Relaxed point defects in AgCdAlTe3 (C2221)

Each is one defect in a periodic cell, named by the atoms that it adds and removes. Nearby atoms may have rearranged, and its site needn't be the most stable one. Unless it was free, the lattice is the bulk crystal's, which may come from another functional.

One Te vacancy (Ag8Al8Cd8Te23, charge +2), relaxed in r2SCAN:
47
Lattice="3.2463 9.3345 6.3674 3.2463 -9.3345 6.3674 12.9851 0 0" pbc="T T T"
Al 6.48 -1.497 1.56
Ag 9.756 1.48 1.594
Ag 3.247 1.598 1.6
Al 12.511 -1.019 2.023
Te 4.85 -2.952 3.039
Te 11.4 -3.051 3.08
Te 7.999 -0.043 3.157
Te 14.487 0.089 3.234
Te 5.025 2.955 3.268
Te 11.415 2.963 3.302
Cd 2.911 4.338 4.305
Cd 9.781 4.763 4.728
Cd 13.04 -4.566 4.841
Cd 6.493 -4.512 4.768
Ag 3.226 -1.505 4.779
Ag 9.764 -1.5 4.763
Al 6.511 1.396 4.79
Al 12.959 1.531 4.882
Te 11.374 -6.377 6.225
Te 8.192 2.886 6.151
Te 4.849 -6.311 6.25
Te 14.586 2.996 6.34
Te 8.215 -9.293 6.393
Te 4.983 -0.034 6.367
Te 11.458 -0.001 6.403
Te 8.099 -2.967 6.479
Te 14.613 -2.964 6.478
Te 11.296 6.342 6.47
Cd 9.763 -4.762 7.853
Cd 16.205 -4.759 7.95
Al 6.505 -1.508 7.948
Al 13.012 -1.488 7.935
Cd 12.892 4.588 7.95
Ag 9.728 1.48 8.045
Ag 16.279 1.474 7.97
Cd 6.979 4.13 8.253
Te 11.455 -3.061 9.342
Te 4.853 -2.938 9.424
Te 14.473 0.029 9.528
Te 7.938 -0.025 9.604
Te 11.377 3.003 9.699
Te 17.89 2.978 9.682
Ag 10.146 -1.142 10.708
Ag 16.111 -1.539 11.105
Al 12.986 1.498 11.144
Al 6.503 1.518 11.196
Te 17.922 -0.049 12.663

One Te vacancy (Ag8Al8Cd8Te23, charge -2), loosely relaxed in r2SCAN:
47
Lattice="3.2463 9.3345 6.3674 3.2463 -9.3345 6.3674 12.9851 0 0" pbc="T T T"
Te 11.414 0.009 0.078
Ag 4.937 0.146 0.214
Al 13.036 -1.448 1.646
Ag 9.571 1.543 1.624
Al 6.183 -1.278 1.786
Te 11.427 -2.967 3.094
Te 14.513 0.152 3.146
Te 4.805 2.81 3.249
Te 4.86 -3.068 3.292
Te 8.01 -0.031 3.363
Te 11.297 3.026 3.36
Ag 3.093 -1.48 4.77
Al 6.484 1.53 4.824
Al 12.954 1.496 4.783
Cd 3.43 4.787 4.783
Cd 6.398 -4.742 4.912
Cd 12.782 -4.733 4.882
Ag 9.759 -1.561 4.908
Cd 9.699 4.856 4.913
Te 11.035 -6.532 6.207
Te 14.558 3.086 6.203
Te 4.973 -6.642 6.437
Te 4.939 0.002 6.386
Te 8.008 3.043 6.36
Te 4.958 6.565 6.424
Te 14.534 -3.12 6.483
Te 11.484 0.013 6.454
Te 8.032 -3.053 6.566
Te 11.165 6.583 6.562
Cd 12.968 4.826 7.781
Cd 16.287 -4.898 7.941
Ag 16.21 1.594 7.924
Al 13.029 -1.556 7.976
Al 6.415 -1.523 7.97
Cd 6.393 4.716 8.034
Cd 9.7 -4.847 8.058
Ag 9.673 1.519 8.122
Te 4.859 -3.037 9.477
Te 11.333 -2.93 9.482
Te 14.462 0.046 9.497
Te 11.398 3.248 9.495
Te 7.862 -0.052 9.625
Te 17.849 2.998 9.747
Ag 10.529 -0.302 10.461
Al 12.53 1.329 10.95
Ag 16.169 -1.484 11.139
Al 6.458 1.509 11.251

One Te vacancy (Ag8Al8Cd8Te23, charge +1, atomic moments summing to 0.5 μB), loosely relaxed in r2SCAN:
47
Lattice="3.2463 9.3345 6.3674 3.2463 -9.3345 6.3674 12.9851 0 0" pbc="T T T"
Te 4.952 0.046 0.035
Al 6.471 -1.5 1.556
Ag 10.006 1.237 1.597
Ag 3.194 1.587 1.642
Al 11.88 -0.527 2.523
Te 11.52 -3.13 2.987
Te 4.841 -2.94 3.05
Te 7.992 -0.057 3.163
Te 14.414 0.061 3.188
Te 5.008 2.972 3.264
Te 11.447 2.998 3.297
Cd 2.885 4.358 4.322
Ag 9.906 -1.559 4.643
Ag 3.159 -1.457 4.745
Cd 9.776 4.78 4.707
Cd 6.483 -4.509 4.782
Al 6.499 1.403 4.779
Al 13.041 1.531 4.847
Cd 12.96 -4.603 4.867
Te 8.193 2.893 6.141
Te 4.838 -6.328 6.226
Te 14.888 9.071 6.217
Te 11.449 -6.503 6.318
Te 4.987 -0.052 6.35
Te 8.148 -2.956 6.435
Te 11.483 0.014 6.372
Te 14.572 3.034 6.369
Te 14.592 -2.974 6.455
Te 11.292 6.34 6.469
Cd 9.781 -4.801 7.812
Cd 16.225 -4.741 7.914
Al 6.534 -1.522 7.923
Al 13.014 -1.481 7.916
Ag 9.76 1.464 8.024
Ag 16.303 1.49 7.952
Cd 12.882 4.623 8.032
Cd 6.973 4.15 8.244
Te 11.441 -3.051 9.32
Te 4.852 -2.92 9.398
Te 14.469 0.043 9.509
Te 7.948 -0.008 9.559
Te 11.373 2.985 9.73
Te 17.895 2.996 9.677
Ag 10.148 -1.118 10.691
Ag 16.101 -1.478 11.128
Al 6.462 1.488 11.184
Al 13.005 1.49 11.173

One Te vacancy (Ag8Al8Cd8Te23, charge -1, atomic moments summing to 0.5 μB), loosely relaxed in r2SCAN:
47
Lattice="3.2463 9.3345 6.3674 3.2463 -9.3345 6.3674 12.9851 0 0" pbc="T T T"
Te 11.413 0.01 0.056
Ag 4.935 0.303 0.416
Al 13.012 -1.47 1.615
Ag 9.63 1.551 1.619
Al 6.337 -1.408 1.742
Te 11.399 -2.976 3.078
Te 14.497 0.124 3.113
Te 4.81 -3.017 3.188
Te 4.792 2.783 3.203
Te 7.988 -0.02 3.3
Te 11.311 3.03 3.349
Ag 3.09 -1.452 4.774
Al 6.446 1.514 4.811
Al 12.961 1.492 4.76
Cd 3.391 4.762 4.757
Cd 6.359 -4.671 4.876
Cd 12.835 -4.664 4.857
Ag 9.751 -1.548 4.867
Cd 9.654 4.81 4.866
Te 14.551 3.057 6.213
Te 11.106 -6.448 6.254
Te 8.012 2.994 6.34
Te 4.957 -6.589 6.394
Te 4.93 0 6.398
Te 11.481 0.016 6.416
Te 4.924 6.52 6.405
Te 14.544 -3.075 6.5
Te 8.024 -3.022 6.525
Te 11.192 6.502 6.522
Cd 16.281 -4.878 7.939
Cd 12.96 4.716 7.854
Al 6.427 -1.513 7.974
Al 13 -1.533 7.97
Ag 16.188 1.579 7.951
Cd 6.354 4.662 7.974
Cd 9.661 -4.786 8.076
Ag 9.687 1.454 8.124
Te 4.865 -3.028 9.462
Te 11.318 -2.882 9.507
Te 14.425 0.045 9.544
Te 7.889 -0.056 9.643
Te 11.368 3.142 9.583
Te 17.842 3 9.741
Ag 10.558 -0.298 10.62
Ag 16.191 -1.477 11.124
Al 12.661 1.376 11.105
Al 6.456 1.513 11.234

One Al vacancy (Ag8Al7Cd8Te24, charge -3), relaxed in r2SCAN:
47
Lattice="3.2463 9.3345 6.3674 3.2463 -9.3345 6.3674 12.9851 0 0" pbc="T T T"
Ag 9.859 1.442 1.493
Al 6.494 -1.503 1.591
Ag 3.133 1.446 1.682
Te 4.881 -2.987 3.046
Te 11.476 -2.869 2.973
Te 14.366 -0.068 3.153
Te 8.027 -0.016 3.172
Te 4.898 2.959 3.291
Te 11.427 2.952 3.326
Cd 12.842 -4.518 4.668
Ag 9.795 -1.645 4.74
Ag 3.177 -1.396 4.729
Al 6.51 1.465 4.748
Cd 6.439 -4.581 4.782
Al 13.144 1.465 4.765
Cd 9.795 4.754 4.763
Cd 3.389 4.821 4.879
Te 4.805 -6.384 6.222
Te 8.112 2.955 6.218
Te 11.331 -6.381 6.259
Te 11.512 0.004 6.345
Te 14.548 3.085 6.287
Te 4.998 -0.002 6.37
Te 8.202 9.313 6.374
Te 14.856 9.261 6.391
Te 8.058 -2.988 6.502
Te 14.568 -3.025 6.463
Te 11.352 6.343 6.505
Te 4.744 6.466 6.585
Cd 6.422 4.662 7.75
Al 13.002 -1.494 7.918
Cd 9.741 -4.774 7.959
Cd 16.233 -4.786 7.958
Al 6.475 -1.495 7.999
Ag 9.737 1.45 7.953
Ag 16.237 1.593 7.951
Cd 13.056 4.658 8.168
Te 11.418 -2.985 9.418
Te 4.905 -3.021 9.454
Te 14.483 0.002 9.54
Te 7.968 0.001 9.567
Te 4.93 3.082 9.627
Te 11.362 2.951 9.695
Al 6.338 1.464 11.149
Ag 9.672 -1.653 11.182
Ag 16.29 -1.393 11.189
Al 12.967 1.462 11.168

One Al vacancy (Ag8Al7Cd8Te24, charge -2, atomic moments summing to 0.6 μB), relaxed in r2SCAN:
47
Lattice="3.2463 9.3345 6.3674 3.2463 -9.3345 6.3674 12.9851 0 0" pbc="T T T"
Te 4.949 -0.021 0.014
Ag 9.854 1.441 1.49
Al 6.495 -1.509 1.592
Ag 3.138 1.445 1.685
Te 4.869 -2.983 3.047
Te 11.533 -2.856 2.978
Te 14.359 -0.069 3.161
Te 8.038 -0.02 3.167
Te 4.899 2.944 3.297
Te 11.42 2.944 3.321
Cd 12.864 -4.532 4.699
Ag 9.808 -1.612 4.749
Ag 3.168 -1.402 4.736
Cd 6.431 -4.591 4.772
Al 6.516 1.459 4.761
Al 13.134 1.478 4.768
Cd 9.799 4.743 4.775
Cd 3.365 4.803 4.85
Te 4.811 -6.39 6.228
Te 8.085 2.977 6.242
Te 11.331 -6.396 6.252
Te 14.562 3.075 6.288
Te 4.994 -0.009 6.367
Te 11.514 0.002 6.351
Te 14.863 9.262 6.382
Te 8.077 -3.008 6.48
Te 14.563 -3.02 6.476
Te 11.361 6.348 6.502
Te 4.69 6.483 6.571
Cd 6.386 4.681 7.783
Al 12.994 -1.503 7.941
Cd 9.741 -4.789 7.959
Cd 16.23 -4.787 7.958
Al 6.484 -1.507 7.975
Ag 9.738 1.47 7.952
Ag 16.238 1.579 7.953
Cd 13.085 4.674 8.138
Te 4.91 -3.019 9.44
Te 11.401 -3.002 9.438
Te 14.49 -0.007 9.543
Te 7.964 0.003 9.56
Te 4.914 3.076 9.631
Te 11.386 2.972 9.678
Al 6.349 1.48 11.147
Ag 9.664 -1.606 11.167
Ag 16.304 -1.402 11.181
Al 12.964 1.455 11.154

One interstitial Te atom (Ag8Al8Cd8Te25, charge -2), loosely relaxed in r2SCAN:
49
Lattice="3.2463 9.3345 6.3674 3.2463 -9.3345 6.3674 12.9851 0 0" pbc="T T T"
Te 4.846 0.009 0.105
Ag 9.687 1.385 1.435
Al 13.011 -1.527 1.598
Al 6.246 -1.54 1.71
Ag 3.181 1.562 1.708
Te 11.427 -3.175 2.939
Te 7.891 0 3.106
Te 11.167 2.968 3.117
Te 14.343 0.082 3.2
Te 4.703 -2.986 3.292
Te 4.932 3.071 3.279
Ag 9.642 -1.676 4.469
Cd 3.37 4.97 4.634
Cd 6.46 -4.713 4.706
Al 6.537 1.574 4.743
Cd 9.778 4.957 4.698
Al 12.864 1.681 4.836
Cd 12.974 -4.508 4.876
Ag 3.103 -1.33 4.87
Te 13.769 4.293 5.341
Ag 12.963 7.134 5.325
Te 11.188 -0.087 6.099
Te 8.11 3.085 6.182
Te 4.785 -6.395 6.287
Te 11.293 -6.335 6.261
Te 8.158 -3.109 6.32
Te 5.097 0.084 6.32
Te 14.706 9.149 6.307
Te 14.531 -2.901 6.544
Te 4.928 6.378 6.498
Te 14.42 1.216 6.968
Te 10.996 6.029 7.017
Al 6.684 -1.449 7.704
Al 13.128 -0.998 7.803
Ag 9.778 1.519 7.846
Cd 16.204 -4.697 8.011
Cd 9.848 -4.641 8.017
Cd 6.534 4.553 7.982
Cd 13.517 3.826 8.053
Ag 16.583 0.972 8.682
Te 5.042 -2.783 9.146
Te 11.498 -2.773 9.299
Te 8.044 0.023 9.481
Te 11.462 2.812 9.706
Te 17.951 3.025 9.799
Te 14.572 -0.432 10.137
Ag 9.786 -1.507 11.064
Al 6.504 1.388 11.157
Al 13.009 1.333 11.285

One interstitial Te atom (Ag8Al8Cd8Te25, charge -1, atomic moments summing to 0.6 μB), loosely relaxed in r2SCAN:
49
Lattice="3.2463 9.3345 6.3674 3.2463 -9.3345 6.3674 12.9851 0 0" pbc="T T T"
Te 4.853 0.032 0.091
Ag 9.674 1.382 1.42
Al 6.332 -1.499 1.629
Al 12.994 -1.507 1.612
Ag 3.169 1.575 1.707
Te 11.41 -3.117 2.994
Te 7.914 0.002 3.118
Te 11.152 2.936 3.127
Te 4.808 -3.004 3.171
Te 14.378 0.058 3.224
Te 4.947 3.033 3.285
Ag 9.575 -1.688 4.544
Cd 6.45 -4.68 4.749
Cd 3.453 4.927 4.681
Cd 9.765 4.927 4.676
Ag 3.211 -1.401 4.788
Al 6.548 1.553 4.759
Al 12.832 1.584 4.805
Cd 12.985 -4.494 4.88
Ag 13.119 7.086 5.069
Te 13.87 4.116 5.389
Te 11.175 -0.098 6.128
Te 8.115 3.083 6.189
Te 4.78 -6.377 6.301
Te 11.296 -6.321 6.251
Te 5.067 0.07 6.329
Te 14.704 9.162 6.306
Te 8.091 -3.088 6.409
Te 14.56 -2.848 6.513
Te 4.931 6.402 6.529
Te 11.149 6.155 6.827
Te 14.357 1.333 7.107
Al 6.612 -1.426 7.797
Al 13.072 -1.045 7.82
Ag 9.743 1.514 7.858
Cd 9.826 -4.661 8.008
Cd 16.117 -4.74 7.965
Cd 6.516 4.536 7.974
Cd 13.383 3.993 8.132
Ag 16.6 1.003 8.648
Te 5.017 -2.921 9.194
Te 11.479 -2.796 9.297
Te 8.026 0.018 9.513
Te 11.392 2.83 9.723
Te 17.955 3.035 9.816
Te 14.559 -0.396 10.079
Ag 9.792 -1.507 11.073
Al 6.507 1.406 11.184
Al 12.988 1.38 11.272

One interstitial Cd atom (Ag8Al8Cd9Te24, charge +1, atomic moments summing to 0.6 μB), loosely relaxed in r2SCAN:
49
Lattice="3.2463 9.3345 6.3674 3.2463 -9.3345 6.3674 12.9851 0 0" pbc="T T T"
Te 4.957 -0.001 0.004
Te 11.515 0.02 0.026
Al 6.461 -1.479 1.595
Al 13.02 -1.483 1.581
Ag 3.249 1.536 1.59
Ag 9.741 1.516 1.586
Te 4.839 -2.968 3.026
Te 11.439 -2.988 3.058
Te 7.965 0.023 3.149
Te 14.523 -0.007 3.171
Te 4.947 2.979 3.271
Te 11.355 2.974 3.326
Ag 9.58 -1.651 4.626
Cd 3.453 4.95 4.604
Cd 13.032 -4.593 4.748
Al 13.01 1.488 4.701
Ag 3.265 -1.49 4.791
Al 6.501 1.497 4.786
Cd 9.7 4.739 4.801
Cd 6.288 -4.394 4.941
Te 14.667 3.142 6.021
Te 11.37 -6.355 6.222
Te 11.469 -0.177 6.233
Te 4.79 -6.362 6.281
Te 8.128 2.927 6.285
Te 4.963 0.054 6.37
Te 14.618 -3.023 6.473
Te 8.075 -2.948 6.539
Te 11.289 6.344 6.494
Te 4.907 6.369 6.516
Cd 9.753 -4.794 7.912
Ag 16.062 1.512 7.924
Cd 16.214 -4.798 8.004
Al 12.988 -1.637 7.959
Al 6.496 -1.399 7.954
Ag 9.911 1.509 7.985
Cd 12.99 1.661 7.955
Cd 6.491 4.496 7.957
Cd 12.989 4.657 7.962
Te 11.358 -3.029 9.442
Te 4.914 -2.947 9.367
Te 8.026 0.049 9.541
Te 17.84 2.925 9.629
Te 14.507 -0.177 9.679
Te 11.307 3.143 9.884
Ag 9.731 -1.49 11.116
Al 6.487 1.495 11.127
Al 12.968 1.491 11.212
Ag 16.394 -1.656 11.285

One interstitial Al atom (Ag8Al9Cd8Te24, charge +3), relaxed in r2SCAN:
49
Lattice="3.2463 9.3345 6.3674 3.2463 -9.3345 6.3674 12.9851 0 0" pbc="T T T"
Al 6.478 -1.429 1.589
Al 13.007 -1.427 1.591
Ag 3.251 1.539 1.584
Ag 9.74 1.525 1.587
Te 4.865 -2.973 2.96
Te 11.466 -2.873 3.168
Te 14.558 -0.007 3.175
Te 7.965 0.063 3.156
Te 11.379 2.991 3.283
Te 4.843 2.949 3.365
Al 13.002 1.478 4.62
Cd 3.5 5.034 4.622
Ag 9.519 -1.613 4.661
Ag 3.289 -1.537 4.75
Cd 13.022 -4.61 4.77
Al 6.481 1.48 4.816
Cd 9.714 4.724 4.771
Cd 6.242 -4.295 4.925
Te 4.898 -6.384 6.181
Te 11.351 -6.345 6.258
Te 8.112 2.949 6.257
Te 14.463 3.011 6.282
Te 14.766 -9.268 6.391
Te 4.971 -0.027 6.361
Te 11.563 -0.047 6.379
Te 11.266 6.461 6.378
Te 8.17 9.325 6.369
Te 14.651 -3.051 6.459
Te 8.105 -3.009 6.537
Te 4.876 6.362 6.583
Cd 16.278 -4.867 7.919
Ag 16.236 1.488 7.93
Cd 9.696 -4.874 7.993
Al 12.983 -1.766 7.957
Al 6.495 -1.468 7.956
Ag 9.721 1.496 7.98
Al 12.993 1.583 7.958
Cd 6.49 4.471 7.957
Cd 12.986 4.976 7.959
Te 4.887 -3.007 9.378
Te 11.321 -3.058 9.454
Te 14.407 -0.057 9.539
Te 8.016 -0.026 9.551
Te 11.513 3.007 9.627
Te 17.855 2.942 9.653
Al 6.509 1.482 11.098
Ag 9.701 -1.539 11.157
Ag 16.461 -1.609 11.254
Al 12.972 1.477 11.295

Te in place of one Ag atom (Ag7Al8Cd8Te25, charge +3), loosely relaxed in r2SCAN:
48
Lattice="3.2463 9.3345 6.3674 3.2463 -9.3345 6.3674 12.9851 0 0" pbc="T T T"
Te 11.471 -0.022 0.044
Ag 3.226 1.521 1.525
Al 6.497 -1.456 1.588
Al 12.991 -1.53 1.59
Ag 9.781 1.518 1.633
Te 4.92 -2.963 3.065
Te 11.392 -2.985 3.072
Te 14.508 -0.007 3.121
Te 8.005 0.004 3.194
Te 4.885 2.975 3.238
Te 11.419 2.993 3.346
Ag 3.176 -1.552 4.705
Al 12.93 1.35 4.704
Al 6.544 1.584 4.691
Cd 3.353 4.811 4.696
Cd 6.509 -4.562 4.759
Cd 12.887 -4.527 4.844
Ag 9.737 -1.507 4.764
Cd 9.724 4.769 4.775
Te 14.437 3.077 6.118
Te 4.816 -6.342 6.193
Te 5.062 -0.114 6.229
Te 8.105 2.97 6.247
Te 11.353 -6.361 6.305
Te 11.462 -0.018 6.377
Te 8.085 -2.973 6.47
Te 14.61 -3.013 6.484
Te 4.846 6.34 6.48
Te 11.308 6.357 6.484
Al 12.949 -1.564 7.875
Cd 6.582 4.642 7.874
Cd 16.239 -4.815 7.958
Cd 9.745 -4.726 7.958
Al 6.535 -1.568 8.033
Ag 9.743 1.507 7.954
Te 16.237 1.549 7.952
Cd 12.913 4.648 8.043
Te 4.869 -3.008 9.435
Te 11.399 -2.963 9.441
Te 8.02 -0.02 9.529
Te 14.427 -0.101 9.67
Te 11.376 2.974 9.658
Te 5.048 3.073 9.794
Ag 16.276 -1.556 11.21
Ag 9.733 -1.512 11.15
Al 6.555 1.344 11.205
Al 12.938 1.59 11.217
Te 11.486 -0.002 12.702

Te in place of one Ag atom (Ag7Al8Cd8Te25, charge +1), loosely relaxed in r2SCAN:
48
Lattice="3.2463 9.3345 6.3674 3.2463 -9.3345 6.3674 12.9851 0 0" pbc="T T T"
Te 4.92 -0.002 0.05
Ag 9.76 1.483 1.508
Al 6.482 -1.48 1.585
Al 13.02 -1.539 1.581
Ag 3.21 1.535 1.644
Te 4.91 -2.987 3.057
Te 11.422 -3.008 3.054
Te 8.055 -0.027 3.114
Te 14.514 -0.067 3.186
Te 11.377 2.961 3.22
Te 4.951 2.925 3.31
Ag 9.733 -1.543 4.734
Al 12.905 1.383 4.655
Cd 9.778 4.744 4.74
Cd 3.367 4.778 4.677
Cd 6.496 -4.567 4.769
Cd 12.986 -4.525 4.829
Ag 3.39 -1.431 4.816
Al 6.577 1.409 4.751
Te 14.309 3.171 6.015
Te 4.865 -6.37 6.236
Te 11.342 -6.354 6.237
Te 8.149 2.96 6.194
Te 11.454 -0.015 6.346
Te 5.092 0.068 6.396
Te 11.309 6.389 6.447
Te 14.777 9.289 6.358
Te 8.139 -3.038 6.463
Te 14.65 -2.94 6.471
Te 4.867 6.296 6.489
Cd 16.249 -4.786 7.928
Al 12.941 -1.558 7.86
Al 6.547 -1.507 7.875
Cd 6.599 4.555 7.883
Cd 9.747 -4.803 7.971
Ag 9.718 1.492 7.95
Cd 12.887 4.65 8.031
Te 15.576 2.06 8.408
Te 4.955 -3.017 9.36
Te 11.411 -3 9.414
Te 8.052 -0.076 9.528
Te 14.346 -0.127 9.722
Te 11.359 2.96 9.659
Te 5.077 3.07 9.814
Ag 16.351 -1.606 11.139
Ag 9.763 -1.551 11.155
Al 6.602 1.374 11.16
Al 12.88 1.535 11.244

Te in place of one Ag atom (Ag7Al8Cd8Te25, charge +2, atomic moments summing to 0.6 μB), loosely relaxed in r2SCAN:
48
Lattice="3.2463 9.3345 6.3674 3.2463 -9.3345 6.3674 12.9851 0 0" pbc="T T T"
Te 4.949 -0.007 0.017
Te 11.508 -0.028 0.019
Al 12.997 -1.554 1.574
Al 6.497 -1.452 1.594
Ag 3.239 1.516 1.614
Ag 9.737 1.492 1.556
Te 11.419 -3.045 3.046
Te 4.933 -2.962 3.078
Te 14.497 -0.052 3.139
Te 8.026 -0.008 3.183
Te 4.933 2.951 3.28
Te 11.375 2.969 3.251
Al 12.892 1.355 4.648
Ag 9.754 -1.56 4.717
Cd 3.361 4.788 4.678
Cd 9.758 4.754 4.747
Cd 6.515 -4.57 4.78
Cd 12.986 -4.554 4.819
Ag 3.278 -1.481 4.751
Al 6.552 1.506 4.758
Te 14.354 3.105 6.015
Te 11.341 -6.353 6.248
Te 8.139 2.972 6.234
Te 4.881 -6.359 6.256
Te 5.023 -0.011 6.332
Te 11.447 -0.026 6.345
Te 8.099 -2.974 6.472
Te 14.635 -2.975 6.476
Te 4.856 6.296 6.487
Te 11.303 6.395 6.452
Al 12.933 -1.571 7.846
Cd 16.247 -4.801 7.944
Cd 6.608 4.605 7.9
Cd 9.739 -4.755 7.952
Al 6.524 -1.508 7.974
Ag 9.737 1.493 7.956
Cd 12.894 4.638 7.986
Te 15.817 1.9 8.251
Te 4.911 -3.009 9.401
Te 11.403 -2.982 9.424
Te 8.047 -0.045 9.544
Te 11.377 2.97 9.65
Te 14.384 -0.121 9.675
Te 5.132 3.075 9.827
Ag 16.325 -1.563 11.164
Ag 9.744 -1.549 11.165
Al 6.613 1.374 11.213
Al 12.902 1.549 11.227

Ag in place of one Te atom (Ag9Al8Cd8Te23, charge +3), relaxed in r2SCAN:
48
Lattice="3.2463 9.3345 6.3674 3.2463 -9.3345 6.3674 12.9851 0 0" pbc="T T T"
Ag 3.148 1.538 1.424
Al 6.478 -1.588 1.463
Ag 9.813 1.342 1.554
Al 12.403 -1.053 1.989
Te 4.803 -3.003 2.964
Te 11.327 -3.086 3.071
Te 7.946 -0.077 3.114
Ag 4.733 0.033 3.155
Te 14.39 0.07 3.184
Te 4.973 2.945 3.259
Te 11.348 2.916 3.264
Cd 2.808 4.306 4.292
Cd 6.453 -4.535 4.74
Ag 9.702 -1.536 4.737
Cd 9.724 4.747 4.656
Cd 12.96 -4.598 4.823
Ag 3.127 -1.524 4.788
Al 6.532 1.421 4.819
Al 12.896 1.516 4.864
Te 11.374 -6.481 6.211
Te 4.766 -6.316 6.179
Te 8.209 2.88 6.164
Te 14.539 2.946 6.323
Te 8.055 -3.012 6.443
Te 14.555 -3.012 6.45
Te 4.955 -0.034 6.36
Te 11.397 -0.035 6.355
Te 11.293 6.27 6.401
Cd 9.739 -4.837 7.746
Cd 16.137 -4.809 7.926
Al 6.466 -1.577 7.922
Al 12.941 -1.523 7.882
Cd 12.859 4.543 7.932
Ag 16.214 1.436 7.961
Ag 9.724 1.426 8.052
Cd 6.838 4.083 8.192
Te 11.387 -3.119 9.27
Te 4.792 -2.986 9.37
Te 7.871 -0.045 9.544
Te 14.399 -0.015 9.475
Te 17.803 2.94 9.663
Te 11.331 2.983 9.683
Ag 10.05 -1.217 10.612
Ag 16.032 -1.589 11.014
Al 6.437 1.476 11.149
Al 12.955 1.477 11.096
Te 17.892 -0.158 12.569
Te 11.426 -0.063 12.659

Ag in place of one Te atom (Ag9Al8Cd8Te23, charge -1), relaxed in r2SCAN:
48
Lattice="3.2463 9.3345 6.3674 3.2463 -9.3345 6.3674 12.9851 0 0" pbc="T T T"
Al 13.001 -1.458 1.539
Ag 9.677 1.548 1.559
Al 6.118 -1.322 1.872
Ag 4.133 0.316 2.377
Te 11.454 -2.994 3.002
Te 14.432 0.081 3.145
Te 8.058 -0.033 3.246
Te 4.937 -3.218 3.318
Te 4.938 2.911 3.259
Te 11.365 3.045 3.276
Ag 3.239 -1.466 4.667
Cd 3.351 4.793 4.721
Cd 12.924 -4.658 4.799
Ag 9.794 -1.577 4.789
Al 6.599 1.527 4.774
Al 12.965 1.57 4.768
Cd 9.793 4.867 4.813
Cd 6.511 -4.866 4.94
Te 11.212 -6.479 6.118
Te 14.532 3.139 6.199
Te 5.023 0.027 6.301
Te 11.511 0.006 6.339
Te 8.104 3.08 6.253
Te 4.948 -6.669 6.414
Te 14.619 -3.039 6.409
Te 4.96 6.453 6.444
Te 8.083 -3.038 6.49
Te 11.098 6.655 6.525
Ag 16.236 1.598 7.802
Cd 12.858 4.849 7.799
Cd 9.799 -4.827 7.892
Cd 16.322 -4.838 7.861
Al 6.489 -1.495 7.916
Al 13.065 -1.499 7.878
Ag 9.778 1.579 7.907
Cd 6.499 4.615 8.017
Te 4.902 -2.986 9.409
Te 11.446 -2.981 9.357
Te 14.533 0.048 9.38
Te 7.972 0.067 9.463
Te 11.44 3.12 9.493
Te 17.869 2.965 9.655
Ag 9.754 -1.459 10.927
Al 12.73 1.314 10.932
Ag 16.148 -1.483 11.069
Al 6.5 1.503 11.153
Ag 11.572 -0.058 12.623
Te 17.938 -0.01 12.693

Ag in place of one Te atom (Ag9Al8Cd8Te23, charge -3), relaxed in r2SCAN:
48
Lattice="3.2463 9.3345 6.3674 3.2463 -9.3345 6.3674 12.9851 0 0" pbc="T T T"
Te 11.322 0.125 0.101
Ag 3.191 1.244 1.506
Al 6.424 -1.538 1.614
Al 12.853 -1.517 1.682
Ag 9.619 1.632 1.681
Te 4.904 -3.078 3.082
Te 11.219 -2.956 3.248
Te 7.992 -0.076 3.176
Te 14.375 0.025 3.315
Te 4.831 2.747 3.253
Te 11.467 2.955 3.338
Cd 4.073 5.399 4.396
Cd 12.991 -4.68 4.638
Ag 3.292 -1.489 4.722
Al 6.5 1.407 4.749
Cd 9.799 4.634 4.832
Cd 6.485 -4.543 4.872
Al 13.107 1.615 4.948
Ag 9.654 -1.468 4.992
Te 11.247 -6.359 6.199
Te 8.161 2.775 6.247
Te 14.724 3.262 6.158
Te 4.809 -6.41 6.269
Te 14.592 -3.035 6.369
Te 4.968 0.027 6.408
Te 11.511 0.07 6.465
Te 11.307 6.311 6.53
Ag 4.709 6.763 6.635
Te 8.021 -2.973 6.682
Cd 6.963 5.345 6.893
Cd 16.229 -4.749 7.935
Al 13.09 -1.498 7.874
Cd 9.651 -4.885 8.026
Ag 16.22 1.731 7.963
Cd 13.052 4.536 7.991
Al 6.377 -1.454 8.088
Ag 9.646 1.375 8.189
Te 11.633 -3.197 9.234
Te 17.778 -2.992 9.471
Te 14.521 0.029 9.502
Te 5.084 3.153 9.521
Te 11.368 2.988 9.712
Te 7.929 -0.124 9.781
Ag 9.692 -2.413 10.987
Al 12.928 1.407 11.14
Ag 16.198 -1.459 11.206
Al 6.331 1.536 11.156
Te 11.405 -0.228 12.571

Ag in place of one Te atom (Ag9Al8Cd8Te23, charge +2, atomic moments summing to 0.5 μB), relaxed in r2SCAN:
48
Lattice="3.2463 9.3345 6.3674 3.2463 -9.3345 6.3674 12.9851 0 0" pbc="T T T"
Al 6.457 -1.589 1.466
Ag 9.982 1.165 1.545
Ag 3.062 1.543 1.473
Al 11.81 -0.63 2.477
Te 11.474 -3.212 2.936
Te 4.801 -3.012 2.98
Te 7.946 -0.102 3.116
Ag 4.689 0.038 3.139
Te 14.337 0.008 3.149
Te 4.955 2.969 3.242
Te 11.383 2.946 3.255
Cd 2.785 4.338 4.296
Ag 9.903 -1.586 4.573
Cd 9.737 4.76 4.638
Cd 6.47 -4.533 4.757
Ag 3.079 -1.502 4.779
Al 6.508 1.418 4.787
Al 12.979 1.502 4.819
Cd 12.9 -4.638 4.851
Te 8.188 2.893 6.131
Te 4.755 -6.318 6.15
Te 14.869 8.986 6.182
Te 11.42 -6.573 6.287
Te 11.424 -0.019 6.333
Te 14.523 2.982 6.335
Te 8.128 -2.971 6.377
Te 14.528 -3.024 6.441
Te 4.96 -0.047 6.351
Te 11.291 6.28 6.4
Cd 9.752 -4.847 7.718
Cd 16.162 -4.785 7.903
Al 6.505 -1.586 7.889
Al 12.942 -1.514 7.879
Ag 16.222 1.454 7.94
Ag 9.72 1.417 8
Cd 12.82 4.552 7.992
Cd 6.843 4.074 8.198
Te 11.375 -3.105 9.266
Te 4.794 -2.948 9.347
Te 7.882 -0.031 9.508
Te 14.405 -0.007 9.473
Te 11.31 2.941 9.701
Te 17.806 2.939 9.669
Ag 10.04 -1.196 10.62
Ag 16.063 -1.49 11.082
Al 12.968 1.468 11.12
Al 6.398 1.438 11.152
Te 11.404 -0.045 12.676
